Relaxed surfaces of Ca3Ga3Ge3O14 (P321)

Miller indices refer to the conventional cell with roughly a = 8.2 Å, c = 5.0 Å. A slab's termination, or an adsorbate's site, needn't be the most stable one. Unless it was free, the lattice is the bulk crystal's, which may come from another functional.

A (11-21) slab (12 Ca, 12 Ga, 12 Ge and 56 O atoms), relaxed in r2SCAN with the first 44 atoms held:
92
Lattice="9.5377 0 0 -0.8791 9.4971 0 0 0 29.3969" pbc="T T F"
O 1.515 8.816 11.903
Ge 7.25 0.978 12.37
O 5.5 1.182 12.415
O 4.393 6.236 12.439
Ge 0.529 7.555 12.641
O 6.556 8.735 12.577
O 2.988 2.46 12.753
Ca 8.101 4.495 12.758
Ca 3.729 8.481 12.758
O 5.805 4.131 13.178
Ga 4.733 2.651 13.27
Ga 2.204 4.957 13.27
O 8.145 1.96 13.457
Ca 1.136 1.246 13.575
O 1.694 6.709 13.658
O 0.67 4.042 13.809
O -0.42 8.457 13.821
O 6.994 6.253 13.883
Ge 5.186 5.689 14.08
Ga 7.326 8.035 14.126
O 3.578 4.743 14.459
O 4.767 7.465 14.621
O 2.228 9.418 14.704
O 4.987 2.163 15.052
Ge 0.306 3.822 15.519
O 8.093 4.026 15.564
O 6.986 9.081 15.588
O 0.491 2.082 15.727
Ge 4.002 0.902 15.791
Ca 7.201 1.828 15.908
O 5.581 5.304 15.902
Ca 1.157 7.339 15.908
O 8.398 6.975 16.327
Ga 7.326 5.496 16.419
Ga 4.797 7.801 16.419
O 1.201 4.804 16.606
Ca 3.729 4.09 16.724
O 5.166 0.056 16.808
O 3.052 1.804 16.97
O 3.263 6.886 16.958
O 0.049 9.097 17.032
Ge 7.78 8.533 17.23
Ga 1.26 1.383 17.275
O 6.171 7.587 17.608
O 4.412 8.95 8.219
O 9.325 0.952 8.588
O 8.497 5.968 8.678
O 7.301 3.05 8.897
O -0.495 9.368 9.057
Ge 3.548 7.847 9.309
O 1.809 8.12 9.328
Ge 7.631 4.693 9.423
O 3.593 6.11 9.468
Ca 5.531 1.579 9.646
Ca 0.939 5.9 9.789
O 3.221 1.482 9.899
Ga 8.92 2.278 10.064
Ga 2.013 0.158 10.241
O 6.417 5.556 10.402
Ca 7.051 7.748 10.503
O 4.649 8.562 10.492
O 4.398 3.501 10.619
O 8.891 4.047 10.613
O 7.682 1.045 10.665
Ga 4.615 5.299 10.877
O 1.011 1.806 11.007
Ge 2.734 2.853 11.033
O 2.08 4.542 11.393
O -0.442 6.731 11.491
O 8.205 0.765 17.944
O 5.564 2.787 18.033
O 7.511 4.988 18.384
O 0.809 2.457 18.699
Ge 3.093 6.76 18.7
O 3.166 4.991 18.823
Ca 4.708 0.716 18.935
Ca 0.563 4.754 18.874
O 1.344 6.931 18.985
Ga 0.409 8.493 19.019
Ge 6.507 3.71 19.14
O 8.223 8.039 19.089
O 2.391 0.373 19.305
Ga 8.761 1.517 19.517
Ca 6.319 6.83 19.61
O 4.137 7.759 19.626
O 7.588 2.75 20.123
Ge 1.866 1.948 20.257
Ga 3.679 3.985 20.301
O 5.445 4.637 20.286
O 3.699 2.143 20.401
O 1.836 3.739 20.758
O 0.41 1.132 20.893

A (10-10) slab (6 Ca, 6 Ga, 6 Ge and 28 O atoms, net moment 2 μB), relaxed in r2SCAN with the first 20 atoms held:
46
Lattice="4.9732 0 0 0 8.1385 0 0 0 29.6284" pbc="T T F"
O 3.833 2.648 11.841
O 3.833 5.257 12.246
O 1.505 7.242 12.33
O 1.14 4.303 12.797
Ga 2.487 3.081 13.001
O 1.505 1.582 13.518
Ge 2.272 0 13.64
O 3.988 0 13.64
Ca 0 5.777 14.249
O 3.469 3.383 14.558
O 1.505 7.453 15.07
Ca 0 1.708 15.38
O 0.985 4.069 15.989
Ge 2.701 4.069 15.989
O 3.469 5.651 16.11
Ga 2.487 7.151 16.627
O 3.833 0.234 16.832
O 3.469 3.173 17.298
O 1.14 1.188 17.383
O 1.14 6.717 17.787
O 2.973 7.018 7.628
Ca 4.833 6.092 8.663
O 3.247 1.595 8.851
Ge 2.586 8.133 8.915
O 0.902 8.022 9.308
O 3.9 4.298 9.779
Ga 2.814 2.875 10.049
O 1.183 5.314 10.329
O 3.463 7.335 10.277
O 1.133 2.682 10.694
Ge 0.077 4.143 11.294
Ga 2.524 6.081 11.297
Ca 0.042 0.649 11.408
Ca 4.931 4.719 18.22
Ge 4.896 0.074 18.334
Ga 2.449 2.011 18.331
O 3.84 6.751 18.934
O 3.79 1.244 19.3
O 1.51 3.266 19.351
Ga 2.16 6.945 19.579
O 1.074 0.229 19.849
O 4.072 3.953 20.321
Ge 2.387 4.063 20.714
O 1.726 5.664 20.777
Ca 0.14 2.023 20.965
O 2 2.949 22.001

A (20-21) slab (12 Ca, 12 Ga, 12 Ge and 56 O atoms, net moment 3.9 μB), relaxed in r2SCAN with the first 41 atoms held:
92
Lattice="8.1385 0 0 4.0692 12.1905 0 0 0 27.9896" pbc="T T F"
O 2.881 1.465 11.612
Ga 9.126 9.155 11.691
Ge 8.138 12.173 11.733
Ca 11.555 12.173 11.733
Ga 5.057 3.001 11.774
O 5.491 1.231 11.942
O 6.556 4.101 11.92
O 6.95 10.691 11.854
Ge 4.069 8.611 12.088
Ca 2.361 5.751 12.194
O 3.836 3.982 12.72
O 4.755 7.158 12.812
O 9.035 3.414 12.89
O 4.069 10.011 13.08
Ga 2.093 2.012 13.171
O 8.138 6.202 13.261
O 0.896 0.609 13.451
O 8.824 9.056 13.529
O 3.836 0.042 13.621
Ca 6.43 10.463 14.147
Ge 8.138 7.603 14.253
O 5.491 2.792 14.399
O 10.626 12.113 14.421
O 2.881 5.523 14.488
Ga 5.057 1.022 14.567
Ge 4.069 4.041 14.608
Ca 7.485 4.041 14.608
Ga 5.057 7.059 14.65
O 2.881 2.558 14.729
O 5.491 5.289 14.818
O 6.556 8.159 14.796
Ge 8.138 0.478 14.963
Ca 10.5 9.809 15.07
O 3.836 8.039 15.595
O 4.755 11.215 15.687
O 9.035 7.472 15.765
O 8.138 1.879 15.956
Ga 2.093 6.069 16.046
O 8.138 10.26 16.136
O 9.035 4.667 16.327
O 4.755 0.923 16.405
O 5.298 4.179 7.533
O 0.699 0.997 7.733
O 4.131 10.073 7.734
O 8.001 4.117 7.811
O 9.056 6.913 8.323
Ge 4.173 11.681 8.318
Ca 6.769 2.333 8.418
O 2.579 4.139 8.705
O 6.928 9.335 8.694
O 6.567 0.047 8.755
Ga 9.163 5.133 8.779
Ca 3.652 8.205 8.852
O 9.7 9.404 8.942
Ge 4.309 4.487 8.967
Ge 8.302 8.32 9.035
Ca 2.178 1.595 9.429
Ga 9.359 11.148 9.363
O 4.528 6.044 9.722
O 7.851 12.036 9.79
O 4.841 3.081 9.904
O 4.95 11.573 9.957
Ga 6.202 10.224 10.222
O 8.163 2.195 10.375
O 8.765 5.075 10.616
O 5.03 8.765 10.617
O 7.997 8.025 10.774
O 9.62 10.883 11.309
Ge 8.146 3.585 11.385
Ca 6.433 6.37 11.371
O 10.646 8.044 11.479
O 3.844 4.117 16.519
Ca 2.21 2.455 16.915
Ga 5.236 5.154 16.949
Ge 8.142 11.675 17.165
O 5.456 6.88 17.402
Ge 4.056 8.133 17.367
Ca 7.479 8.23 17.378
O 6.585 4.106 17.506
Ga 5.092 11.14 17.532
O 2.459 0.09 17.598
O 10.807 9.284 17.555
O 2.942 6.609 17.663
O 5.37 9.337 17.825
Ca 6.912 1.794 17.868
Ge 8.26 4.631 17.944
O 11.804 11.918 18.358
O 8.289 6.287 18.468
O 8.796 3.12 18.58
O 8.963 11.372 18.678
Ga 10.602 10.601 18.845
O 10.984 9.949 20.526

A (10-11) slab (9 Ca, 9 Ga, 9 Ge and 42 O atoms, net moment 1 μB), relaxed in r2SCAN with the first 27 atoms held:
69
Lattice="8.1385 0 0 4.0692 8.6261 0 0 0 27.0544" pbc="T T F"
O 10.626 6.687 11.417
Ca 6.43 0.45 11.573
O 7.905 2.293 11.668
O 4.965 2.885 11.697
Ga 6.163 4.301 11.9
O 4.965 5.717 12.102
O 7.905 6.308 12.131
Ca 6.43 8.152 12.226
O 2.487 1.914 12.382
Ga 9.126 2.903 12.886
Ge 4.069 2.258 13.079
O 4.755 0.646 13.277
O 9.56 4.627 13.318
O 4.069 8.222 13.381
O 6.95 4.296 13.551
Ca 3.416 5.734 13.931
Ge 8.138 5.734 13.931
O 6.95 7.172 14.312
O 4.069 3.247 14.481
O 9.56 6.842 14.545
O 8.824 2.197 14.586
Ge 8.138 0.585 14.784
Ga 9.126 8.566 14.977
O 6.556 0.929 15.481
Ca 6.43 3.317 15.637
O 7.905 5.161 15.731
O 4.965 5.752 15.76
O 6.553 2.975 7.273
O 5.087 0.008 7.603
O 11.849 8.433 7.563
Ga 6.524 1.175 7.855
O 7.82 3.47 7.906
Ca 10.632 6.594 7.908
O 6.49 7.628 8.166
Ca 6.408 5.198 8.352
Ga 1.001 0.064 8.782
Ge 8.056 8.054 8.874
O 1.354 1.777 9.204
O 4.082 5.505 9.183
O 8.754 6.436 9.153
O 6.789 1.542 9.595
Ge 8.091 2.843 9.909
Ca 3.216 2.624 10.149
O 6.928 4.318 10.243
O 3.898 0.39 10.288
O 9.544 4.017 10.306
O 4.765 7.945 10.467
Ge 4.079 6.351 10.737
Ga 9.085 5.662 10.945
O 3.829 0.801 16.047
Ga 6.196 7.144 15.968
O 0.95 0.011 16.151
Ca 2.21 2.461 16.299
O 2.553 4.637 16.848
O 9.615 7.348 16.832
Ga 9.05 5.595 17.086
Ge 4.145 5.307 17.293
O 7.766 2.471 17.536
Ge 3.857 0.204 17.72
O 5.242 3.855 17.701
O 6.968 7.39 17.658
Ca 11.483 8.624 17.815
O 3.14 1.764 18.437
O 4.017 6.576 18.393
O 5.35 0.58 18.611
Ge 7.2 3.672 18.639
O 8.231 5.034 18.676
Ga 4.823 2.374 18.936
O 6.218 3.04 19.946

A (21-30) slab (12 Ca, 12 Ga, 12 Ge and 56 O atoms, net moment 2 μB), relaxed in r2SCAN with the first 40 atoms held:
92
Lattice="4.9732 0 0 0 21.5324 0 0 0 27.4916" pbc="T T F"
O 1.14 15.108 11.475
Ca 0 19.843 11.52
O 1.14 0.375 11.652
O 0.985 6.152 11.75
Ge 2.701 6.152 11.75
O 1.505 9.65 11.99
O 1.505 18.038 11.996
O 1.14 2.973 12.124
O 3.469 7.607 12.383
Ge 0 1.538 12.638
O 3.833 0.014 12.694
O 3.469 4.877 12.694
O 3.469 13.662 12.838
Ca 0 11.811 13.066
Ga 2.487 3.405 13.285
Ca 0 16.026 13.329
Ga 2.487 8.855 13.362
Ge 2.272 18.456 13.526
O 3.988 18.456 13.526
Ga 2.487 0.044 13.932
O 3.833 2.348 13.93
O 1.505 19.991 13.929
O 3.833 9.942 13.955
O 1.14 1.265 14.139
Ca 0 6 14.184
O 1.14 8.065 14.316
O 0.985 13.842 14.414
Ge 2.701 13.842 14.414
O 1.505 4.196 14.66
O 1.505 17.34 14.654
O 1.14 10.664 14.788
O 3.469 15.297 15.047
Ge 0 9.228 15.302
O 3.833 7.704 15.358
O 3.469 12.567 15.358
O 3.469 21.353 15.502
Ca 0 19.501 15.73
Ga 2.487 11.095 15.949
Ca 0 2.184 15.993
Ga 2.487 16.545 16.026
O 3.088 19.342 7.424
Ca 4.909 18.231 8.119
O 4.063 16.006 8.401
Ga 2.536 15.134 8.743
O 1.043 14.124 8.842
Ge 2.63 19.962 8.963
O 1.442 10.263 9.254
Ca 0.064 12.06 9.321
O 1.433 16.618 9.358
O 0.991 19.679 9.408
O 3.292 21.475 9.535
O 3.629 13.928 9.906
Ge 0.048 15.384 9.955
O 3.541 18.768 10.031
O 3.499 6.07 10.2
Ge 2.224 10.652 10.742
Ga 2.555 17.379 10.665
Ca 4.825 4.275 10.832
Ca 4.969 8.226 10.845
O 3.948 10.7 10.822
Ga 2.756 0.809 11.016
O 3.856 2.226 11.247
O 1.486 12.25 11.197
O 3.896 16.221 11.153
Ga 2.437 13.845 11.35
O 4.118 4.428 15.902
Ge 2.437 4.479 16.151
Ga 2.231 7.637 16.161
O 3.834 10.041 16.581
O 3.367 18.045 16.615
O 0.836 0.094 16.669
O 1.749 5.973 16.728
O 1.104 8.878 16.816
Ca 0.022 13.82 16.807
Ge 2.517 0.177 16.969
O 1.925 2.96 17.166
O 1.596 15.446 17.151
O 3.008 1.969 17.306
O 1.606 11.956 17.376
O 0.867 18.4 17.773
Ga 2.637 18.841 18.154
O 3.065 20.621 18.187
O 4.094 15.707 18.314
Ca 0.137 10.345 18.372
O 4.211 12.418 18.458
Ge 4.967 17.199 18.786
Ge 2.553 12.375 18.862
Ga 2.338 15.423 18.879
O 3.655 18.122 19.514
O 2.151 10.794 19.593
O 1.939 13.802 19.594
O 1.318 16.645 19.804

A (20-21) slab (12 Ca, 12 Ga, 12 Ge and 56 O atoms, net moment 3.9 μB), relaxed in r2SCAN with the first 37 atoms held:
92
Lattice="8.1385 0 0 4.0692 12.1905 0 0 0 26.4313" pbc="T T F"
Ca 6.43 2.347 11.362
Ge 4.069 11.678 11.468
O 2.487 3.997 11.635
O 9.56 6.867 11.614
O 6.95 9.598 11.702
Ga 9.126 5.097 11.781
Ca 3.416 8.116 11.823
Ge 8.138 8.116 11.823
O 6.95 6.633 11.944
Ga 9.126 11.134 11.865
O 6.556 0.043 12.011
O 9.56 9.364 12.032
Ge 4.069 4.553 12.178
Ca 2.361 1.693 12.285
O 7.905 12.114 12.81
O 4.755 3.1 12.902
O 4.965 11.547 12.98
O 4.069 5.954 13.171
Ga 6.163 10.144 13.261
O 8.138 2.145 13.351
O 4.965 8.742 13.542
O 8.824 4.998 13.62
O 7.905 8.174 13.711
Ca 6.43 6.405 14.237
Ge 8.138 3.545 14.343
O 10.626 8.055 14.511
O 9.56 10.925 14.489
O 2.881 1.465 14.578
Ga 5.057 3.001 14.74
Ga 9.126 9.155 14.657
Ge 8.138 12.173 14.698
Ca 11.555 12.173 14.698
O 6.95 10.691 14.819
O 5.491 1.231 14.908
O 6.556 4.101 14.886
Ge 4.069 8.611 15.054
Ca 2.361 5.751 15.16
O 4.826 0.847 7.669
O 4.608 8.964 7.848
O 4.127 5.81 7.864
O 7.735 0.208 8.032
Ga 6.465 1.458 7.983
Ge 4.051 7.43 8.443
O 1.259 2.766 8.531
Ca 10.917 10.227 8.631
O 6.702 2.996 8.819
O 10.499 7.935 8.819
O 6.507 11.943 8.785
Ga 1.062 0.977 8.888
O 7.311 5.657 8.948
Ca 3.461 3.913 9.066
Ge 4.029 0.395 9.209
Ge 8.219 4.05 9.165
O 9.713 5.162 9.222
Ga 9.102 6.872 9.391
Ca 6.169 9.552 9.526
O 7.932 8.134 9.93
O 9.043 11.276 9.9
O 4.895 7.431 10.054
O 3.95 1.811 10.204
Ga 6.165 6.098 10.369
O 4.074 10.245 10.504
O 0.635 0.947 10.7
O 5.034 4.63 10.691
O 7.971 3.95 10.939
O 3.878 4.091 15.572
O 9.066 3.448 15.84
O 4.714 7.154 15.836
O 4.076 10.022 16.042
Ga 2.105 2.001 16.152
O 8.131 6.252 16.449
O 0.883 0.623 16.452
O 8.824 9.182 16.548
O 3.832 0.051 16.607
Ga 5.221 1.1 17.013
Ca 6.233 10.656 17.008
O 5.527 2.837 17.342
Ge 8.168 7.726 17.33
Ge 4.087 4.026 17.362
Ca 7.476 4.121 17.45
O 6.549 0.032 17.595
O 2.956 2.635 17.681
O 2.725 5.224 17.666
Ga 5.117 7.038 17.656
O 6.554 8.212 17.84
O 5.349 5.253 17.929
Ca 10.938 9.946 18.002
Ge 8.207 0.578 18.057
O 9.461 8.067 18.51
O 8.132 2.209 18.625
O 3.969 8.063 18.678
O 4.703 11.269 18.698

A (11-20) slab (9 Ca, 9 Ga, 9 Ge and 42 O atoms, net moment 1 μB), relaxed in r2SCAN with the first 23 atoms held:
69
Lattice="4.9732 0 0 0 14.0963 0 0 0 26.5559" pbc="T T F"
Ga 2.487 7.048 11.579
Ca 0 4.09 11.847
Ca 0 10.007 11.847
O 1.505 2.228 11.973
O 3.469 11.868 11.973
O 1.14 6.093 12.367
O 3.833 8.004 12.367
Ca 0 0 12.902
O 3.833 5.541 13.322
O 1.14 8.555 13.322
Ge 2.272 2.349 13.555
O 3.988 2.349 13.555
Ge 0 7.048 13.555
O 0.985 11.747 13.555
Ge 2.701 11.747 13.555
O 1.505 3.78 14.241
O 3.469 10.316 14.241
O 1.505 1.04 14.451
Ga 2.487 5.337 14.543
Ga 2.487 8.759 14.543
O 3.469 13.056 14.451
O 1.14 6.497 14.977
O 3.833 7.599 14.977
O 3.546 4.892 7.748
O 1.427 9.204 7.748
O 3.997 0.954 7.988
O 0.977 13.143 7.988
Ga 2.487 0 8.188
Ca 4.898 3.129 8.174
Ca 0.076 10.967 8.174
Ca 0 7.048 8.985
O 1.392 1.386 9.08
O 3.581 12.71 9.08
O 1.024 4.76 9.335
Ge 2.75 4.81 9.283
Ge 2.224 9.286 9.283
O 3.949 9.336 9.335
Ge 0 0 9.378
O 3.475 3.324 10.025
O 1.498 10.772 10.025
O 3.457 6.052 10.29
O 1.516 8.044 10.29
Ga 2.53 1.81 10.538
Ga 2.444 12.286 10.538
O 3.9 0.637 10.735
O 1.073 13.459 10.735
Ga 2.487 0 15.695
Ca 4.926 3.017 16.039
Ca 0.047 11.079 16.039
O 3.368 4.823 16.113
O 1.605 9.274 16.113
O 3.371 1.356 16.523
O 1.602 12.741 16.523
Ca 0 7.048 16.87
O 0.778 4.864 17.336
O 4.195 9.233 17.336
Ge 2.459 4.868 17.636
Ge 2.514 9.228 17.636
O 0.88 1.379 17.728
O 4.093 12.717 17.728
Ga 2.639 1.782 18.212
Ga 2.334 12.315 18.212
O 3.024 6.55 18.27
O 1.949 7.546 18.27
Ge 0 0 18.49
O 3.045 3.53 18.557
O 1.928 10.566 18.557
O 3.662 0.777 19.364
O 1.311 13.319 19.364

A (30-31) slab (15 Ca, 15 Ga, 15 Ge and 70 O atoms, net moment 5 μB), relaxed in r2SCAN with the first 50 atoms held:
115
Lattice="8.1385 0 0 4.0692 16.5007 0 0 0 27.3898" pbc="T T F"
O 5.491 0.22 11.582
Ge 4.069 1.486 11.571
Ca 7.485 1.486 11.571
O 5.491 2.752 11.559
O 3.836 5.596 11.846
O 8.824 10.734 11.759
O 2.881 0.047 11.948
O 8.138 7.877 11.991
O 9.035 5.067 12.112
Ca 6.43 12.227 12.121
O 10.626 13.899 12.104
Ga 9.126 15.008 12.056
Ge 4.069 14.541 12.541
Ga 2.093 3.735 12.633
Ge 8.138 9.429 12.724
Ca 10.5 11.743 13.144
O 0.896 2.402 13.154
Ga 5.057 8.962 13.21
O 6.556 10.071 13.162
O 2.881 7.422 13.318
O 4.069 16.093 13.274
O 3.836 1.873 13.42
O 4.755 13.236 13.507
O 5.491 4.717 13.706
Ge 4.069 5.983 13.695
Ca 7.485 5.983 13.695
O 5.491 7.249 13.683
O 8.824 15.231 13.883
O 3.836 10.093 13.97
O 2.881 4.544 14.072
O 8.138 12.374 14.116
Ca 2.361 0.223 14.246
O 6.556 1.895 14.228
Ga 5.057 3.004 14.18
O 9.035 9.563 14.236
Ge 8.138 2.537 14.665
Ga 2.093 8.231 14.757
Ge 8.138 13.926 14.849
O 9.035 6.899 15.278
Ga 5.057 13.459 15.334
O 6.556 14.568 15.286
Ca 10.5 16.24 15.268
O 8.138 4.089 15.399
O 11.02 11.918 15.442
O 3.836 6.37 15.544
O 0.686 1.232 15.631
O 5.491 9.214 15.831
Ge 4.069 10.48 15.819
Ca 7.485 10.48 15.819
O 5.491 11.746 15.808
O 1.122 1.193 7.374
O 3.983 14.959 8.057
Ge 0.095 0.228 8.317
O 6.594 0.783 8.536
O 5.024 9.586 8.791
Ca 2.029 2.347 9.14
O 6.969 14.773 9.088
O 7.937 9.413 9.154
O 9.433 12.209 9.354
Ga 9.332 16.493 9.428
O 9.583 14.699 9.462
O 8.757 6.264 9.623
O 6.882 12.176 9.629
O 3.881 1.092 9.71
Ca 3.362 13.331 9.69
Ge 8.149 13.525 9.656
Ga 9.193 10.5 9.94
O 0.811 0.408 9.972
O 2.481 9.289 10.022
O 8.281 3.244 10.06
Ca 6.799 7.65 10.092
Ge 4.126 9.878 10.323
Ge 8.202 4.889 10.516
Ga 6.19 15.68 10.514
O 6.551 5.485 10.925
O 4.084 11.479 10.966
O 5.009 14.315 11.068
O 2.89 2.917 11.192
Ca 2.141 7.092 11.183
O 4.912 8.673 11.339
O 7.934 13.802 11.428
Ga 5.198 4.484 11.589
Ga 5.201 7.486 15.784
O 3.89 14.732 15.955
O 4.965 3.276 16.109
Ca 2.154 4.91 16.19
O 2.863 9.048 16.199
O 4.031 0.507 16.314
O 9.124 14.154 16.305
O 6.558 6.488 16.463
Ge 8.203 7.096 16.866
Ga 10.26 12.786 16.881
Ge 4.079 2.073 17.041
O 2.472 2.735 17.348
Ca 6.907 4.359 17.276
O 8.259 8.732 17.35
Ga 1.103 1.498 17.431
O 8.933 11.583 17.475
O 3.895 10.777 17.684
Ge 4.178 14.928 17.717
O 8.766 5.728 17.771
O 5.664 13.834 17.802
Ca 7.524 15.156 17.768
O 10.797 16.032 17.886
Ga 5.058 12.114 18.041
O 5.357 16.312 18.102
O 7.794 2.386 18.181
Ca 10.108 9.69 18.18
O 11.414 13.395 18.226
Ga 6.508 1.178 18.454
O 4.922 1.973 18.616
O 6.483 11.32 18.875
Ge 8.052 12.054 19.005
O 8.267 13.706 19.302
O 8.971 10.916 20.097
